Relaxed structures: I-42d CuBSe2(101) on Pbca PdS2(001)

2 cells of CuBSe2(101) on 2 of PdS2(001), with [010] along [100]; the film is strained by +3.9% and +1.1% in the plane and −2.0% along its normal. The learned potential PET-MAD placed the film on the substrate, for up to three pairs of terminations. DFT then relaxed up to 6 Å on each side of the interface, with the rest of the substrate held and the rest of the film rigid, and the same atoms of each slab alone.

The interface (16 B, 16 Cu, 24 Pd, 48 S and 32 Se atoms), relaxed in r2SCAN+rVV10:
136
Lattice="5.4799 0 0 0 11.1177 0 0 0 53.76" pbc="T T F"
S 3.313 2.149 7.227
S 4.91 4.926 7.227
S 3.313 7.708 7.227
S 4.91 10.484 7.227
Pd 5.473 2.764 7.876
Pd 2.749 5.544 7.872
Pd 5.473 8.323 7.876
Pd 2.749 11.103 7.872
S 0.579 0.596 8.459
S 2.164 3.379 8.458
S 0.579 6.155 8.459
S 2.164 8.937 8.458
S 3.317 0.614 10.969
S 4.904 3.392 10.969
S 3.317 6.173 10.969
S 4.904 8.951 10.969
Pd 0 0 11.576
Pd 2.74 2.779 11.576
Pd 0 5.559 11.576
Pd 2.74 8.338 11.576
S 0.574 2.168 12.193
S 2.166 4.947 12.193
S 0.574 7.726 12.193
S 2.166 10.506 12.193
S 3.314 2.168 14.73
S 4.906 4.947 14.73
S 3.314 7.726 14.73
S 4.906 10.506 14.73
Pd 2.74 0 15.347
Pd 0 2.779 15.347
Pd 2.74 5.559 15.347
Pd 0 8.338 15.347
S 0.574 0.612 15.964
S 2.166 3.391 15.964
S 0.574 6.171 15.964
S 2.166 8.95 15.964
S 3.314 0.612 18.502
S 4.906 3.391 18.502
S 3.314 6.171 18.502
S 4.906 8.95 18.502
Pd 0 0 19.119
Pd 2.74 2.779 19.119
Pd 0 5.559 19.119
Pd 2.74 8.338 19.119
S 0.574 2.168 19.735
S 2.166 4.947 19.735
S 0.574 7.726 19.735
S 2.166 10.506 19.735
S 3.314 2.168 22.273
S 4.906 4.947 22.273
S 3.314 7.726 22.273
S 4.906 10.506 22.273
Pd 2.741 -0.001 22.892
Pd 5.478 2.782 22.889
Pd 2.737 5.562 22.887
Pd 0 8.339 22.896
S 0.575 0.62 23.497
S 2.163 3.398 23.512
S 0.573 6.17 23.526
S 2.164 8.95 23.51
S 3.274 0.671 25.802
S 4.852 8.873 26.016
S 4.874 3.432 26.111
S 3.28 6.119 26.28
Pd 5.411 11.098 26.423
Pd 2.685 2.755 26.647
Pd 2.683 8.309 26.645
Pd 5.429 5.556 26.913
S 2.095 10.525 26.94
S 0.519 2.089 27.241
S 0.538 7.793 27.442
S 2.106 4.837 27.509
Cu 0.507 8.835 29.42
Cu 2.785 4.23 29.519
Se 4.946 4.951 29.833
Se 2.162 10.431 29.913
Cu 0.662 0.848 30.872
Cu 3.374 6.401 30.879
Se 1.721 2.958 31.201
Se 4.478 8.475 31.258
B 0.279 4.471 31.623
B 3.024 10.021 31.667
Se 4.176 0.658 32.109
Se 1.433 6.212 32.138
B 3.132 2.379 32.703
B 0.39 7.926 32.742
Se 4.474 3.923 33.154
Se 1.737 9.474 33.194
Cu 0.362 0.245 33.776
Cu 3.106 5.792 33.789
Se 2.019 1.881 34.411
Se 4.757 7.428 34.436
Cu 0.419 3.555 35.029
Cu 3.159 9.114 35.029
Se 1.765 5.404 35.758
Se 4.505 10.962 35.758
B 3.134 1.422 36.139
B 0.394 6.981 36.139
Se 4.222 3.14 36.697
Se 1.482 8.699 36.697
B 3.135 4.854 37.26
B 0.395 10.413 37.26
Se 1.763 0.875 37.637
Se 4.503 6.434 37.637
Cu 0.42 2.725 38.364
Cu 3.16 8.284 38.364
Se 2.022 4.418 38.965
Se 4.762 9.977 38.965
Cu 3.159 0.555 39.562
Cu 0.419 6.114 39.562
Se 4.505 2.404 40.291
Se 1.765 7.963 40.291
B 3.134 3.982 40.672
B 0.394 9.54 40.672
Se 1.482 0.14 41.229
Se 4.222 5.699 41.229
B 0.393 1.857 41.776
B 3.133 7.416 41.776
Se 1.758 3.417 42.174
Se 4.498 8.976 42.174
Cu 0.396 5.238 42.964
Cu 3.136 10.797 42.964
Se 4.76 1.412 43.458
Se 2.02 6.971 43.458
Cu 3.1 2.996 44.121
Cu 0.36 8.555 44.121
Se 4.399 4.878 44.825
Se 1.659 10.437 44.825
B 0.349 1.072 45.19
B 3.089 6.63 45.19
B 0.674 4.532 45.657
B 3.414 10.091 45.657
Se 1.459 2.692 45.882
Se 4.199 8.251 45.882
Se 4.441 0.433 46.553
Se 1.701 5.992 46.553

The strained slab of I-42d CuBSe2(101) alone (16 B, 16 Cu and 32 Se atoms), relaxed in r2SCAN+rVV10:
64
Lattice="5.4799 0 0 0 11.1177 0 0 0 30.24" pbc="T T F"
Se 5.06 4.991 6.705
Se 2.321 10.55 6.705
Cu 3.158 3.894 6.976
Cu 0.418 9.453 6.976
Cu 0.635 0.743 7.812
Cu 3.375 6.302 7.812
Se 1.636 2.877 8.256
Se 4.376 8.436 8.256
B 0.27 4.502 8.566
B 3.01 10.061 8.566
Se 4.169 0.65 9.12
Se 1.429 6.209 9.12
B 3.104 2.363 9.718
B 0.364 7.922 9.718
Se 4.447 3.938 10.115
Se 1.707 9.496 10.115
Cu 0.349 0.238 10.785
Cu 3.089 5.797 10.785
Se 1.993 1.882 11.416
Se 4.733 7.441 11.416
Cu 0.383 3.562 12.01
Cu 3.123 9.121 12.01
Se 1.729 5.411 12.738
Se 4.469 10.97 12.738
B 3.098 1.43 13.12
B 0.358 6.989 13.12
Se 4.186 3.147 13.677
Se 1.446 8.706 13.677
B 3.099 4.862 14.241
B 0.359 10.42 14.241
Se 1.727 0.883 14.617
Se 4.467 6.442 14.617
Cu 0.384 2.733 15.344
Cu 3.124 8.292 15.344
Se 1.986 4.425 15.945
Se 4.726 9.984 15.945
Cu 3.123 0.563 16.543
Cu 0.383 6.121 16.543
Se 4.469 2.411 17.271
Se 1.729 7.97 17.271
B 3.098 3.989 17.653
B 0.358 9.548 17.653
Se 1.446 0.148 18.21
Se 4.186 5.707 18.21
B 0.357 1.865 18.757
B 3.097 7.424 18.757
Se 1.722 3.425 19.155
Se 4.462 8.984 19.155
Cu 0.36 5.245 19.945
Cu 3.1 10.804 19.945
Se 4.724 1.42 20.439
Se 1.984 6.979 20.439
Cu 3.064 3.003 21.101
Cu 0.324 8.562 21.101
Se 4.363 4.886 21.805
Se 1.623 10.444 21.805
B 0.313 1.079 22.171
B 3.053 6.638 22.171
B 0.638 4.54 22.638
B 3.378 10.098 22.638
Se 1.423 2.7 22.863
Se 4.163 8.259 22.863
Se 4.405 0.441 23.534
Se 1.666 6 23.534

The interface (16 B, 16 Cu, 24 Pd, 48 S and 32 Se atoms), relaxed in r2SCAN+rVV10:
136
Lattice="5.4799 0 0 0 11.1177 0 0 0 53.76" pbc="T T F"
S 3.313 2.149 7.104
S 4.91 4.926 7.104
S 3.313 7.708 7.104
S 4.91 10.484 7.104
Pd 2.749 5.544 7.749
Pd 2.749 11.103 7.749
Pd 5.473 2.764 7.753
Pd 5.473 8.323 7.753
S 0.579 0.596 8.336
S 2.164 3.379 8.335
S 0.579 6.155 8.336
S 2.164 8.937 8.335
S 3.317 0.614 10.846
S 4.904 3.392 10.846
S 3.317 6.173 10.846
S 4.904 8.951 10.846
Pd 0 0 11.453
Pd 2.74 2.779 11.453
Pd 0 5.559 11.453
Pd 2.74 8.338 11.453
S 0.574 2.168 12.07
S 2.166 4.947 12.07
S 0.574 7.726 12.07
S 2.166 10.506 12.07
S 3.314 2.168 14.607
S 4.906 4.947 14.607
S 3.314 7.726 14.607
S 4.906 10.506 14.607
Pd 2.74 0 15.224
Pd 0 2.779 15.224
Pd 2.74 5.559 15.224
Pd 0 8.338 15.224
S 0.574 0.612 15.841
S 2.166 3.391 15.841
S 0.574 6.171 15.841
S 2.166 8.95 15.841
S 3.314 0.612 18.379
S 4.906 3.391 18.379
S 3.314 6.171 18.379
S 4.906 8.95 18.379
Pd 0 0 18.996
Pd 2.74 2.779 18.996
Pd 0 5.559 18.996
Pd 2.74 8.338 18.996
S 0.574 2.168 19.612
S 2.166 4.947 19.612
S 0.574 7.726 19.612
S 2.166 10.506 19.612
S 3.314 2.168 22.15
S 4.906 4.947 22.15
S 3.314 7.726 22.15
S 4.906 10.506 22.15
Pd 2.742 0.002 22.771
Pd 5.478 2.781 22.772
Pd 2.742 5.561 22.771
Pd 5.479 8.341 22.77
S 0.577 0.615 23.387
S 2.163 3.394 23.386
S 0.578 6.175 23.383
S 2.164 8.954 23.387
S 3.353 6.171 25.833
S 3.318 0.594 25.901
S 4.913 3.375 25.871
S 4.925 8.928 25.905
Pd 2.74 2.765 26.47
Pd 0.038 5.546 26.453
Pd 2.747 8.32 26.471
Pd 0.012 11.098 26.481
S 0.58 2.141 27.112
S 2.209 4.946 27.079
S 0.601 7.69 27.137
S 2.156 10.475 27.123
Se 4.156 9.575 29.864
Se 1.341 4.004 29.955
Se 3.877 6.273 30.498
Se 1.135 0.726 30.551
B 3.126 8.136 30.797
B 0.367 2.572 30.955
B 2.767 4.681 31.234
B 0.059 10.211 31.223
Se 3.998 2.888 31.542
Se 1.328 8.453 31.533
Cu 2.781 0.983 32.287
Cu 0.036 6.581 32.251
Se 4.473 10.537 32.949
Se 1.723 5.003 32.964
Cu 0.084 3.195 33.282
Cu 2.826 8.788 33.343
Se 1.473 1.424 34.236
Se 4.215 6.987 34.226
B 2.855 5.425 34.626
B 0.111 10.974 34.623
Se 3.957 3.7 35.167
Se 1.217 9.259 35.167
B 2.87 1.986 35.731
B 0.13 7.545 35.731
Se 4.238 0.406 36.107
Se 1.498 5.965 36.107
Cu 0.155 4.115 36.834
Cu 2.895 9.674 36.834
Se 1.757 2.422 37.435
Se 4.497 7.981 37.435
Cu 0.154 0.726 38.033
Cu 2.894 6.285 38.033
Se 4.24 4.436 38.761
Se 1.5 9.995 38.761
B 2.869 2.858 39.142
B 0.129 8.417 39.142
Se 3.957 1.141 39.7
Se 1.217 6.7 39.7
B 0.13 4.986 40.264
B 2.87 10.544 40.264
Se 1.498 3.405 40.64
Se 4.238 8.964 40.64
Cu 0.155 1.555 41.367
Cu 2.895 7.114 41.367
Se 4.502 5.439 41.959
Se 1.762 10.998 41.959
Cu 2.876 3.783 42.571
Cu 0.136 9.342 42.571
Se 4.22 1.925 43.266
Se 1.48 7.484 43.266
B 2.87 0.349 43.66
B 0.131 5.908 43.66
Se 1.208 4.19 44.232
Se 3.948 9.749 44.232
B 0.056 2.492 44.813
B 2.796 8.051 44.813
Se 1.411 0.852 45.123
Se 4.151 6.41 45.123
Cu 3.151 4.282 45.559
Cu 0.411 9.841 45.559
Cu 2.938 1.886 46.383
Cu 0.198 7.445 46.383
Se 4.834 2.989 46.667
Se 2.094 8.548 46.667

The strained slab of I-42d CuBSe2(101) alone (16 B, 16 Cu and 32 Se atoms), relaxed in r2SCAN+rVV10:
64
Lattice="5.4799 0 0 0 11.1177 0 0 0 30.24" pbc="T T F"
Se 1.4 3.993 6.74
Se 4.14 9.552 6.741
Se 1.136 0.72 7.396
Se 3.876 6.278 7.396
B 0.382 2.578 7.727
B 3.121 8.137 7.727
B 2.771 4.668 8.084
B 0.031 10.227 8.084
Se 4.044 2.901 8.406
Se 1.304 8.46 8.406
Cu 2.779 1.016 9.136
Cu 0.038 6.575 9.136
Se 1.717 4.991 9.814
Se 4.457 10.55 9.814
Cu 0.082 3.217 10.186
Cu 2.822 8.776 10.185
Se 1.465 1.429 11.095
Se 4.205 6.988 11.095
B 2.84 5.423 11.485
B 0.1 10.982 11.485
Se 3.943 3.704 12.03
Se 1.203 9.263 12.03
B 2.856 1.99 12.593
B 0.116 7.549 12.593
Se 4.224 0.41 12.97
Se 1.484 5.969 12.97
Cu 0.141 4.119 13.697
Cu 2.881 9.678 13.697
Se 1.743 2.426 14.298
Se 4.483 7.985 14.298
Cu 0.14 0.73 14.895
Cu 2.88 6.289 14.895
Se 4.226 4.44 15.624
Se 1.486 9.999 15.624
B 2.855 2.863 16.005
B 0.115 8.422 16.005
Se 3.943 1.145 16.562
Se 1.203 6.704 16.562
B 0.116 4.99 17.126
B 2.856 10.549 17.126
Se 1.484 3.41 17.503
Se 4.224 8.969 17.503
Cu 0.141 1.56 18.229
Cu 2.881 7.119 18.229
Se 4.488 5.443 18.821
Se 1.748 11.002 18.821
Cu 2.862 3.787 19.434
Cu 0.122 9.346 19.434
Se 4.206 1.929 20.128
Se 1.466 7.488 20.128
B 2.856 0.353 20.522
B 0.116 5.912 20.522
Se 1.194 4.194 21.094
Se 3.934 9.753 21.094
B 0.042 2.496 21.675
B 2.781 8.055 21.675
Se 1.397 0.856 21.986
Se 4.137 6.415 21.986
Cu 3.137 4.287 22.421
Cu 0.397 9.846 22.421
Cu 2.924 1.89 23.245
Cu 0.184 7.449 23.245
Se 4.819 2.994 23.53
Se 2.079 8.552 23.53
